Relaxed structures from a DFT study of these cases:
- an O vacancy near the interface of amorphous Al2O3 on amorphous InGa3Zn2O8
- an O vacancy with added N near the interface of amorphous Al2O3 on amorphous InGa3Zn2O8

They can include metastable forms and reference structures, such as a clean host or a free molecule. Learned potentials proposed many of the starting structures, and made any amorphous part.

A periodic cell (Al52Ga30In10NO157Zn20, charge +3), relaxed in r2SCAN:
270
Lattice="11 0 0 0 11 0 0 0 25.3497" pbc="T T T"
Ga 8.377 3.9 0.22
O 7.864 9.379 0.27
O 0.298 9.923 0.301
In 2.529 3.925 0.393
Zn 7.435 0.305 0.63
Zn 3.619 0.701 0.655
O 5.658 7.193 0.774
Ga 5.562 5.224 0.954
Ga 3.436 7.338 0.998
Ga 9.6 9.113 0.956
O 5.811 3.193 1.206
O 3.704 5.475 1.161
O 8.953 5.476 1.16
In 10.979 6.204 1.221
O 1.522 7.732 1.212
O 3.017 2.323 1.641
O 8.997 2.846 1.628
O 0.409 1.03 1.748
Zn 10.938 2.908 1.658
O 3.325 10.12 1.701
Zn 1.483 9.714 1.89
O 6.272 0.359 2.187
O 9.023 10.55 2.177
O 0.78 4.504 2.323
O 9.909 7.816 2.393
Ga 6.065 2.107 2.622
O 6.044 5.486 2.796
Zn 8.351 6.428 2.769
O 3.966 7.839 2.755
Ga 10.354 0.398 3.113
Zn 8.651 3.741 3.245
O 7.302 7.992 3.169
Ga 5.658 7.273 3.26
Ga 2.838 2.038 3.408
Ga 3.918 9.887 3.405
In 7.322 10.021 3.429
O 0.443 9.872 3.632
O 4.661 2.562 3.862
Zn 4.787 4.585 3.882
O 7.3 2.465 3.957
O 1.001 6.742 3.958
Ga 10.81 8.114 3.988
O 2.959 0.385 4.098
Ga 1.288 4.839 4.054
O 10.035 1.767 4.326
O 8.735 5.263 4.336
Zn 2.87 7.146 4.291
O 5.463 9.814 4.398
O 1.76 2.95 4.552
O 3.127 5.205 4.682
O 2.999 8.927 5.003
O 8.548 10.652 5.031
O 5.173 7.227 5.118
Zn 1.719 10.409 5.098
Ga 8.331 1.534 5.216
Ga 5.445 2.463 5.57
O 5.857 4.266 5.654
Zn 10.741 2.885 5.781
O 0.548 4.673 5.808
O 10.333 8.17 5.811
Ga 4.668 8.87 5.917
O 6.684 1.273 6.203
In 7.776 4.962 6.198
Zn 4.778 5.905 6.388
O 8.8 2.89 6.508
In 2.483 3.863 6.475
In 8.934 9.515 6.735
O 4.003 2.371 6.763
Zn 10.763 6.092 6.764
O 0.967 10.255 6.818
O 4.56 10.5 6.94
Ga 0.588 8.56 7.312
O 6.958 9.148 7.262
Ga 6.332 10.87 7.333
O 0.952 2.524 7.427
O 9.086 5.833 7.495
O 1.311 6.977 7.611
O 3.634 5.093 7.737
O 6.265 6.036 7.661
Zn 1.495 0.731 7.769
O 4.167 8.098 7.751
O 8.805 0.242 8.07
Ga 4.4 1.848 8.472
In 7.992 2.219 8.461
O 10.117 8.897 8.452
Ga 3.982 9.81 8.582
O 6.07 1.095 8.757
Zn 2.849 6.637 8.823
In 6.107 7.789 8.848
O 3.116 0.552 8.911
Ga 5.358 4.812 8.875
O 7.039 3.977 9.032
Ga 0.28 2.797 9.155
Zn 8.626 5.178 9.259
O 2.392 8.975 9.502
O 0.242 0.91 9.63
O 4.416 3.258 9.628
O 9.581 3.255 9.551
O 5.375 9.63 9.804
Ga 9.585 10.92 9.768
O 1.541 3.929 9.855
O 4.76 6.289 9.938
Ga 9.503 7.912 9.901
O 7.772 7.314 9.967
O 10.025 6.218 10.309
Zn 1.916 0.367 10.494
Zn 6.308 0.187 10.604
O 8.197 0.98 10.552
O 2.052 6.644 10.746
N 2.096 9.466 10.65
Ga 3.057 3.45 10.828
O 9.817 9.468 10.972
In 0.551 5.265 11.245
O 2.49 1.829 11.58
In 9.116 2.554 11.689
Zn 7.839 6.331 11.763
Ga 4.413 6.375 11.767
Ga 1.961 8.024 11.96
O 5.319 1.066 12.064
O 10.985 3.401 12.146
O 8.259 4.482 12.134
O 3.604 4.666 12.079
O 6.056 6.917 12.387
Zn 3.723 0.48 12.78
O 10.276 0.916 12.781
Ga 0.978 1.573 12.773
O 3.491 7.592 12.911
O 8.468 7.881 12.935
Ga 9.8 9.162 12.86
O 0.528 8.295 13.093
O 0.544 5.626 13.325
Ga 6.242 1.881 13.416
O 2.025 10.979 13.357
Ga 6.718 8.261 13.532
O 8.073 2.077 13.594
O 6.055 3.689 13.661
O 6.542 10.065 13.746
Zn 4.174 4.112 13.791
Al 7.863 4.144 13.829
Al 0.164 4.034 13.965
O 1.392 2.728 14.057
Al 0.618 7.016 14.367
O 9.691 10.012 14.482
Ga 9.434 0.912 14.602
O 9.513 3.979 14.629
O 7.514 5.65 14.78
Al 3.748 7.527 14.793
O 4.219 5.725 14.968
O 5.493 1.367 15.08
O 5.761 7.639 15.073
O 3.393 9.318 15.069
Al 2.012 10.448 15.078
O 2.105 6.811 15.22
Al 6.468 10.846 15.302
O 3.336 3.434 15.5
O 10.31 7.261 15.465
Al 5.889 5.813 15.606
Al 1.523 2.494 15.829
O 0.869 4.301 15.8
Al 2.568 5.139 15.828
Al 8.718 6.521 15.831
O 8.045 0.39 15.909
O 10.552 1.892 15.879
O 2.335 0.923 15.984
Al 9.955 9.003 16.009
O 0.712 9.651 16.009
O 8.251 8.267 16.095
Al 4.826 2.704 16.175
Al 9.786 3.524 16.408
O 5.844 4.148 16.467
O 5.747 9.826 16.512
Al 6.593 8.244 16.746
Al 4.088 9.37 16.718
O 8.115 2.856 16.989
O 9.014 5.155 16.958
O 4.096 7.652 16.988
O 6.76 6.396 17.153
Al 7.343 4.411 17.39
Al 8.023 1.191 17.493
O 2.642 5.307 17.576
O 4.389 1.941 17.657
O 1.638 2.567 17.735
Al 1.21 9.634 17.745
O 2.96 10.2 17.658
Al 2.769 1.02 17.911
Al 2.935 6.978 18.131
O 10.258 9.132 18.069
O 10.413 3.467 18.182
O 1.474 7.963 18.211
O 6.6 0.612 18.343
Al 1.291 4.333 18.346
O 9.439 0.812 18.482
Al 0.004 1.799 18.528
O 6.91 8.551 18.471
O 0.986 0.221 18.562
O 0.214 5.726 18.599
Al 9.544 5.063 18.947
Al 7.331 6.853 18.936
Al 10.841 7.441 18.928
O 9.085 6.882 19.05
O 7.577 4.803 19.098
Al 5.212 1.569 19.221
Al 9.538 10.244 19.344
Al 6.458 10.077 19.392
O 3.475 0.951 19.671
O 4.812 9.36 19.675
O 3.549 6.801 19.756
O 6.042 2.924 20.132
O 1.995 4.236 20.052
O 6.048 6.463 20.102
O 0.569 1.906 20.232
O 8.044 10.068 20.235
Al 1.084 0.156 20.464
Al 6.228 4.715 20.534
O 5.793 0.471 20.636
Al 4.976 7.83 20.636
O 2.203 9.746 20.595
O 9.852 4.718 20.676
O 0.265 7.508 20.662
Al 3.875 10.496 20.685
Al 3.033 5.498 20.803
O 10.54 10.316 20.76
Al 1.406 3.03 21.239
O 4.461 4.629 21.405
Al 6.66 1.827 21.481
Al 0.115 5.824 21.537
Al 1.817 8.169 21.538
O 6.327 8.597 21.637
O 1.874 6.269 21.886
O 3.678 8.175 21.895
Al 7.707 9.581 21.91
O 8.342 2.35 21.963
O 7.27 4.89 22.036
Al 8.941 4.194 22.136
O 1.101 0.416 22.261
O 2.783 2.455 22.25
O 0.515 4.002 22.375
O 4.006 10.927 22.496
Al 10.721 10.193 22.59
Al 4.224 3.399 22.662
O 9.197 9.071 22.729
O 5.713 2.46 22.846
O 9.89 6.052 22.792
O 7.208 0.108 22.861
Al 2.572 0.832 23.038
O 0.906 8.837 23.043
Al 8.55 1.378 23.463
Al 6.675 5.78 23.453
O 5.098 6.413 23.483
Al 4.297 7.933 23.498
Al 5.475 10.814 23.521
Al 9.343 7.491 23.564
O 10.049 0.492 23.877
O 9.331 3.772 23.931
O 7.672 7.129 24.049
Al 0.095 4.002 24.052
O 5.478 9.153 24.156
O 4.125 3.501 24.423
O 2.169 0.573 24.695
O 2.967 8.035 24.65
Al 5.783 2.619 24.762
O 6.71 4.586 24.826
Al 1.139 8.416 24.793
O 5.232 0.864 24.92
O 7.607 1.944 24.866
O 0.983 5.199 24.983
O 10.341 7.735 25.023
O 0.573 2.63 25.07
Al 6.668 8.198 25.081
Al 0.462 0.78 25.221

A periodic cell (Al52Ga30In10NO157Zn20, charge +3), relaxed in r2SCAN:
270
Lattice="11 0 0 0 11 0 0 0 25.3497" pbc="T T T"
Ga 8.375 3.898 0.219
O 7.853 9.382 0.271
O 0.302 9.925 0.302
In 2.526 3.921 0.395
Zn 7.34 0.287 0.581
Zn 3.625 0.698 0.654
O 5.648 7.189 0.761
Ga 5.561 5.222 0.955
Ga 3.44 7.336 0.996
Ga 9.596 9.122 0.959
O 5.814 3.191 1.205
O 3.702 5.47 1.159
O 8.951 5.479 1.152
In 10.979 6.205 1.219
O 1.525 7.731 1.211
O 3.024 2.32 1.639
O 8.997 2.852 1.632
Zn 10.936 2.908 1.661
O 3.332 10.116 1.699
O 0.413 1.032 1.751
Zn 1.489 9.709 1.891
O 6.263 0.358 2.193
O 9.034 10.534 2.192
O 0.784 4.504 2.32
O 9.911 7.813 2.392
Ga 6.07 2.108 2.624
O 6.043 5.487 2.795
Zn 8.352 6.428 2.764
O 3.97 7.835 2.756
Ga 10.361 0.394 3.115
Zn 8.649 3.744 3.248
O 7.301 7.992 3.154
Ga 5.66 7.272 3.27
Ga 2.843 2.036 3.407
Ga 3.927 9.887 3.404
In 7.33 10.021 3.424
O 0.454 9.868 3.634
O 4.664 2.564 3.863
Zn 4.788 4.585 3.883
O 7.303 2.463 3.959
O 1.002 6.742 3.959
Ga 10.811 8.113 3.987
O 2.966 0.383 4.096
Ga 1.291 4.839 4.052
O 10.04 1.76 4.331
O 8.733 5.267 4.336
Zn 2.87 7.147 4.291
O 5.472 9.81 4.397
O 1.765 2.95 4.549
O 3.13 5.208 4.683
O 3.01 8.926 5.004
O 8.543 10.65 5.038
O 5.186 7.227 5.124
Zn 1.729 10.405 5.1
Ga 8.334 1.531 5.219
Ga 5.447 2.463 5.572
O 5.858 4.267 5.655
Zn 10.742 2.884 5.781
O 0.55 4.671 5.806
O 10.334 8.169 5.811
Ga 4.678 8.871 5.919
O 6.687 1.278 6.21
In 7.776 4.964 6.199
Zn 4.779 5.905 6.391
O 8.803 2.892 6.509
In 2.485 3.863 6.473
In 8.931 9.508 6.735
O 4.004 2.371 6.763
Zn 10.766 6.087 6.766
O 0.976 10.252 6.819
O 4.566 10.501 6.941
Ga 0.588 8.559 7.311
O 6.956 9.144 7.264
Ga 6.339 10.871 7.337
O 0.953 2.524 7.426
O 9.088 5.834 7.496
O 1.311 6.976 7.614
O 3.634 5.092 7.737
O 6.266 6.034 7.664
Zn 1.494 0.731 7.768
O 4.167 8.098 7.753
O 8.797 0.238 8.071
Ga 4.4 1.847 8.471
In 7.992 2.22 8.461
O 10.117 8.897 8.452
Ga 3.985 9.811 8.581
O 6.07 1.095 8.761
Zn 2.85 6.637 8.822
O 3.115 0.551 8.911
Ga 5.358 4.811 8.877
In 6.106 7.788 8.851
O 7.039 3.977 9.037
Ga 0.279 2.797 9.154
Zn 8.625 5.179 9.26
O 2.394 8.975 9.505
O 0.24 0.909 9.627
O 4.415 3.257 9.627
O 9.581 3.255 9.551
O 5.375 9.63 9.807
Ga 9.582 10.92 9.767
O 1.541 3.929 9.855
O 4.76 6.288 9.939
Ga 9.503 7.912 9.902
O 7.773 7.313 9.968
O 10.028 6.218 10.308
Zn 1.914 0.367 10.492
Zn 6.307 0.188 10.606
O 8.196 0.98 10.553
O 2.055 6.643 10.748
N 2.095 9.466 10.651
Ga 3.056 3.449 10.828
O 9.816 9.469 10.972
In 0.552 5.265 11.244
O 2.489 1.828 11.579
In 9.115 2.555 11.689
Zn 7.837 6.332 11.763
Ga 4.41 6.374 11.768
Ga 1.961 8.024 11.962
O 5.317 1.068 12.065
O 10.984 3.402 12.146
O 8.259 4.483 12.135
O 3.602 4.665 12.079
O 6.054 6.917 12.387
Zn 3.722 0.481 12.78
O 10.275 0.917 12.782
Ga 0.977 1.574 12.773
O 3.49 7.593 12.912
O 8.466 7.881 12.936
Ga 9.799 9.162 12.86
O 0.527 8.295 13.093
O 0.545 5.626 13.325
Ga 6.242 1.882 13.417
O 2.024 10.98 13.358
Ga 6.715 8.262 13.531
O 8.072 2.078 13.594
O 6.055 3.69 13.663
O 6.541 10.066 13.746
Zn 4.174 4.112 13.791
Al 7.862 4.144 13.83
Al 0.164 4.034 13.965
O 1.392 2.729 14.057
Al 0.618 7.016 14.368
O 9.69 10.013 14.482
Ga 9.433 0.913 14.602
O 9.513 3.98 14.629
O 7.514 5.651 14.78
Al 3.748 7.528 14.794
O 4.218 5.726 14.968
O 5.492 1.367 15.08
O 5.76 7.639 15.074
O 3.392 9.319 15.07
Al 2.011 10.449 15.078
O 2.105 6.812 15.222
Al 6.467 10.846 15.301
O 3.336 3.434 15.501
O 10.31 7.261 15.465
Al 5.889 5.814 15.606
Al 1.523 2.495 15.829
O 0.869 4.301 15.801
Al 2.568 5.14 15.828
Al 8.717 6.522 15.831
O 8.045 0.39 15.909
O 10.552 1.893 15.879
O 2.335 0.923 15.984
Al 9.954 9.003 16.009
O 0.711 9.651 16.009
O 8.251 8.268 16.096
Al 4.825 2.705 16.175
Al 9.785 3.525 16.407
O 5.843 4.149 16.468
O 5.747 9.826 16.512
Al 6.592 8.244 16.746
Al 4.088 9.371 16.719
O 8.114 2.856 16.989
O 9.013 5.156 16.958
O 4.096 7.653 16.988
O 6.758 6.397 17.153
Al 7.343 4.412 17.39
Al 8.021 1.192 17.493
O 2.642 5.308 17.576
O 4.389 1.942 17.657
O 1.637 2.568 17.735
Al 1.21 9.634 17.745
O 2.959 10.201 17.659
Al 2.769 1.021 17.91
Al 2.935 6.979 18.131
O 10.258 9.133 18.069
O 10.412 3.468 18.182
O 1.474 7.964 18.212
O 6.599 0.612 18.343
Al 1.29 4.335 18.344
O 9.439 0.813 18.481
Al 0.003 1.8 18.527
O 6.908 8.551 18.472
O 0.985 0.222 18.562
O 0.213 5.728 18.598
Al 9.544 5.064 18.947
Al 7.33 6.854 18.937
Al 10.84 7.441 18.929
O 7.577 4.804 19.098
O 9.084 6.883 19.05
Al 5.212 1.569 19.222
Al 9.538 10.246 19.342
Al 6.457 10.077 19.393
O 3.475 0.951 19.671
O 4.81 9.361 19.673
O 3.55 6.801 19.756
O 6.043 2.923 20.132
O 1.993 4.238 20.051
O 6.049 6.464 20.105
O 0.567 1.907 20.232
O 8.045 10.069 20.233
Al 1.081 0.157 20.464
Al 6.228 4.715 20.533
O 5.794 0.471 20.637
Al 4.976 7.832 20.636
O 2.2 9.747 20.593
O 9.853 4.721 20.675
O 0.264 7.508 20.663
Al 3.871 10.495 20.683
Al 3.033 5.498 20.802
O 10.538 10.318 20.761
Al 1.404 3.032 21.237
O 4.46 4.627 21.403
Al 6.663 1.827 21.48
Al 0.116 5.825 21.538
Al 1.815 8.17 21.538
O 6.325 8.605 21.634
O 1.875 6.27 21.886
O 3.676 8.18 21.893
Al 7.71 9.583 21.908
O 8.344 2.351 21.961
O 7.27 4.888 22.035
Al 8.942 4.193 22.134
O 2.781 2.456 22.247
O 1.1 0.416 22.26
O 0.514 4.003 22.375
O 4.003 10.93 22.494
Al 10.72 10.194 22.591
Al 4.223 3.397 22.66
O 9.197 9.07 22.729
O 5.711 2.455 22.844
O 9.891 6.052 22.794
O 7.211 0.11 22.86
Al 2.569 0.835 23.036
O 0.905 8.838 23.044
Al 8.556 1.386 23.465
Al 6.674 5.78 23.45
O 5.097 6.413 23.471
Al 4.294 7.932 23.496
Al 5.476 10.811 23.507
Al 9.343 7.492 23.566
O 10.052 0.493 23.877
O 9.331 3.766 23.929
O 7.67 7.128 24.047
Al 0.095 4.003 24.052
O 5.477 9.153 24.151
O 4.124 3.491 24.423
O 2.966 8.034 24.648
O 2.175 0.577 24.695
Al 5.787 2.624 24.758
O 6.706 4.585 24.823
Al 1.139 8.418 24.794
O 5.256 0.851 24.925
O 7.606 1.952 24.863
O 0.983 5.2 24.981
O 10.337 7.741 25.025
O 0.576 2.631 25.072
Al 6.665 8.195 25.076
Al 0.466 0.78 25.224

A periodic cell (Al52Ga30In10NO157Zn20, charge +2, net moment 1 μB), relaxed in r2SCAN:
270
Lattice="11 0 0 0 11 0 0 0 25.3497" pbc="T T T"
O 7.865 9.393 0.204
Ga 8.336 3.963 0.287
O 0.283 9.928 0.291
In 2.507 3.92 0.448
Zn 7.547 0.329 0.664
Zn 3.577 0.705 0.695
O 5.566 7.238 0.654
Ga 5.525 5.258 0.935
Ga 9.585 9.113 0.94
Ga 3.45 7.379 1
O 3.677 5.499 1.143
O 8.97 5.521 1.128
O 5.787 3.208 1.191
O 1.531 7.759 1.193
In 0.014 6.219 1.267
O 8.991 2.868 1.62
O 2.986 2.309 1.693
Zn 10.937 2.889 1.731
O 3.293 10.123 1.736
O 0.373 1.008 1.779
Zn 1.442 9.724 1.928
O 9.004 10.576 2.133
O 6.29 0.368 2.166
O 0.813 4.487 2.327
O 9.893 7.828 2.344
Ga 6.059 2.111 2.605
O 6.033 5.547 2.751
Zn 8.327 6.446 2.761
O 3.966 7.848 2.766
O 7.269 8.046 3.028
Ga 10.308 0.387 3.181
Zn 8.7 3.718 3.295
Ga 5.653 7.317 3.317
Ga 2.84 2.028 3.479
Ga 3.878 9.902 3.452
In 7.318 10.051 3.468
O 0.408 9.86 3.652
O 7.308 2.471 3.922
O 4.671 2.57 3.854
Zn 4.809 4.604 3.87
O 0.969 6.746 3.852
Ga 10.731 8.096 3.989
Ga 1.298 4.848 4.084
O 2.877 0.361 4.157
O 10.055 1.894 4.279
O 8.748 5.294 4.298
Zn 2.819 7.155 4.269
O 5.451 9.806 4.403
O 1.777 2.984 4.597
O 3.15 5.246 4.647
O 8.706 10.701 4.94
O 2.994 8.911 5.021
O 5.247 7.25 5.149
Ga 8.37 1.562 5.193
Zn 1.653 10.329 5.196
Ga 5.534 2.502 5.541
O 5.959 4.304 5.589
O 10.11 8.042 5.689
O 0.585 4.775 5.848
Zn 10.739 2.986 5.874
Ga 4.645 8.854 5.953
O 6.705 1.194 6.072
In 7.867 5.049 6.223
Zn 4.862 5.874 6.371
O 8.797 2.924 6.476
In 2.493 3.875 6.52
O 4.104 2.436 6.731
Zn 10.85 6.399 6.684
In 9.233 9.614 6.735
O 0.8 10.255 6.877
O 4.601 10.45 6.99
O 7.2 9.225 7.33
Ga 6.378 10.847 7.277
O 0.992 2.534 7.465
O 9.252 5.794 7.505
O 6.361 6.051 7.639
O 3.712 5.091 7.704
O 1.371 7.107 7.696
Zn 1.531 0.707 7.85
O 4.266 8.077 7.758
O 9.043 0.343 8.011
Ga 1.003 8.812 8.084
Ga 4.509 1.908 8.439
In 8.117 2.234 8.455
O 10.197 8.983 8.617
O 6.191 1.132 8.66
Zn 3.003 6.687 8.725
Ga 3.938 9.791 8.663
In 6.209 7.843 8.797
O 3.22 0.701 8.894
Ga 5.488 4.836 8.894
O 7.169 4.006 9.041
Ga 0.414 2.791 9.25
Zn 8.835 5.161 9.258
O 2.221 9.413 9.33
O 9.689 3.263 9.549
O 4.542 3.298 9.635
O 0.38 0.897 9.727
Ga 9.73 10.919 9.74
O 1.632 4.071 9.802
O 5.406 9.642 9.837
O 4.811 6.298 9.896
O 7.82 7.294 9.977
Ga 9.531 7.932 9.995
O 10.149 6.268 10.39
Zn 2.192 0.125 10.527
Zn 6.424 0.248 10.479
O 8.302 0.994 10.479
Ga 3.108 3.408 10.765
O 2.271 6.958 10.83
O 9.783 9.495 11.057
In 0.797 5.42 11.247
O 2.414 1.882 11.456
In 9.131 2.599 11.643
Zn 7.751 6.284 11.7
Ga 4.256 6.42 11.685
O 5.434 0.994 11.971
O 3.482 4.698 12.033
O 0.006 3.497 12.065
O 8.201 4.468 12.122
Ga 2.116 8.344 12.085
N 2.626 10.184 12.223
O 5.971 6.869 12.325
Ga 0.99 1.662 12.595
Zn 4.509 10.431 12.713
O 10.253 1.044 12.79
Ga 9.782 9.101 12.879
O 8.395 7.856 12.97
O 3.514 7.528 13.052
O 0.515 8.27 13.094
Ga 6.151 1.934 13.325
O 0.647 5.604 13.344
O 1.807 10.879 13.279
Ga 6.633 8.123 13.508
O 7.997 2.119 13.582
O 5.963 3.72 13.648
Zn 4.07 4.136 13.736
O 6.181 9.946 13.706
Al 7.818 4.099 13.808
Al 0.132 4.017 13.872
O 1.301 2.68 14.038
Al 0.635 7.007 14.355
Ga 9.412 0.949 14.541
O 9.637 10.021 14.46
O 9.501 3.991 14.592
O 7.47 5.604 14.778
Al 3.711 7.47 14.867
O 5.442 1.359 15.019
O 4.161 5.671 15.03
O 3.344 9.319 15.047
Al 1.943 10.419 15.036
O 5.726 7.575 15.087
O 2.057 6.793 15.315
Al 6.375 10.848 15.257
O 10.28 7.248 15.409
O 3.265 3.394 15.474
Al 5.847 5.74 15.605
O 7.969 0.369 15.828
Al 1.461 2.452 15.793
O 0.802 4.252 15.832
Al 2.508 5.085 15.835
Al 8.706 6.487 15.769
O 2.271 0.88 15.944
O 10.498 1.863 15.896
Al 9.91 8.983 15.967
O 0.664 9.62 16
Al 4.769 2.672 16.125
O 8.214 8.225 16.072
Al 9.802 3.536 16.37
O 5.815 4.087 16.464
O 5.705 9.801 16.477
Al 6.549 8.203 16.711
Al 4.036 9.38 16.694
O 8.98 5.15 16.942
O 8.115 2.841 16.96
O 4.032 7.659 16.966
O 6.683 6.357 17.159
Al 7.998 1.168 17.422
Al 7.317 4.375 17.372
O 4.358 1.91 17.625
O 2.607 5.258 17.581
O 1.594 2.526 17.717
Al 1.165 9.62 17.734
O 2.925 10.192 17.667
Al 2.73 1.01 17.896
Al 2.864 6.944 18.085
O 10.217 9.114 18.076
O 10.383 3.46 18.177
O 1.437 7.96 18.221
O 6.578 0.598 18.294
Al 1.226 4.304 18.321
O 6.856 8.533 18.432
O 9.382 0.776 18.463
Al 10.953 1.774 18.499
O 0.933 0.195 18.556
O 0.18 5.731 18.557
Al 9.518 5.069 18.905
Al 7.29 6.83 18.899
Al 10.797 7.435 18.93
O 9.037 6.873 19.03
O 7.525 4.794 19.084
Al 5.192 1.575 19.206
Al 6.415 10.077 19.324
Al 9.488 10.218 19.346
O 3.433 0.953 19.652
O 3.505 6.745 19.711
O 4.81 9.314 19.721
O 1.921 4.21 20.042
O 6.045 6.488 20.136
O 0.514 1.89 20.21
O 6.051 2.877 20.159
O 7.974 9.97 20.231
Al 1.036 0.145 20.453
Al 6.213 4.677 20.537
O 5.739 0.437 20.572
O 9.839 4.75 20.634
Al 4.831 7.747 20.57
O 2.169 9.741 20.587
O 0.207 7.516 20.666
Al 3.847 10.508 20.665
Al 2.972 5.452 20.783
O 10.471 10.341 20.777
Al 1.344 3.005 21.234
O 4.425 4.598 21.353
Al 6.664 1.728 21.546
Al 0.082 5.843 21.511
Al 1.755 8.166 21.53
O 6.372 8.46 21.742
O 1.838 6.24 21.88
O 3.643 8.141 21.872
O 8.349 2.384 21.959
O 7.266 4.893 22.026
Al 7.709 9.658 21.953
Al 8.952 4.236 22.095
O 1.072 0.434 22.247
O 2.739 2.476 22.253
O 0.418 3.952 22.373
O 3.956 10.935 22.471
Al 10.693 10.235 22.615
O 7.048 0.131 22.738
Al 4.197 3.409 22.664
O 9.839 5.997 22.799
O 9.174 9.098 22.766
O 5.681 2.464 22.85
Al 2.537 0.848 23.039
O 0.88 8.857 23.036
Al 6.654 5.777 23.438
O 5.058 6.345 23.396
Al 4.253 7.852 23.476
Al 5.416 10.843 23.504
Al 8.78 1.789 23.59
Al 9.333 7.481 23.568
O 10.064 0.583 23.911
O 9.32 3.629 23.945
O 7.655 7.123 24.03
O 5.518 9.105 23.957
Al 0.104 3.994 24.075
O 4.093 3.499 24.43
O 2.962 8.065 24.633
O 2.151 0.575 24.696
Al 5.741 2.588 24.768
O 6.714 4.623 24.834
Al 1.127 8.433 24.793
O 5.157 0.848 24.914
O 7.562 1.943 24.872
O 0.967 5.209 24.985
O 10.348 7.728 24.999
Al 6.667 8.217 25.044
O 0.585 2.641 25.111
Al 0.463 0.786 25.271
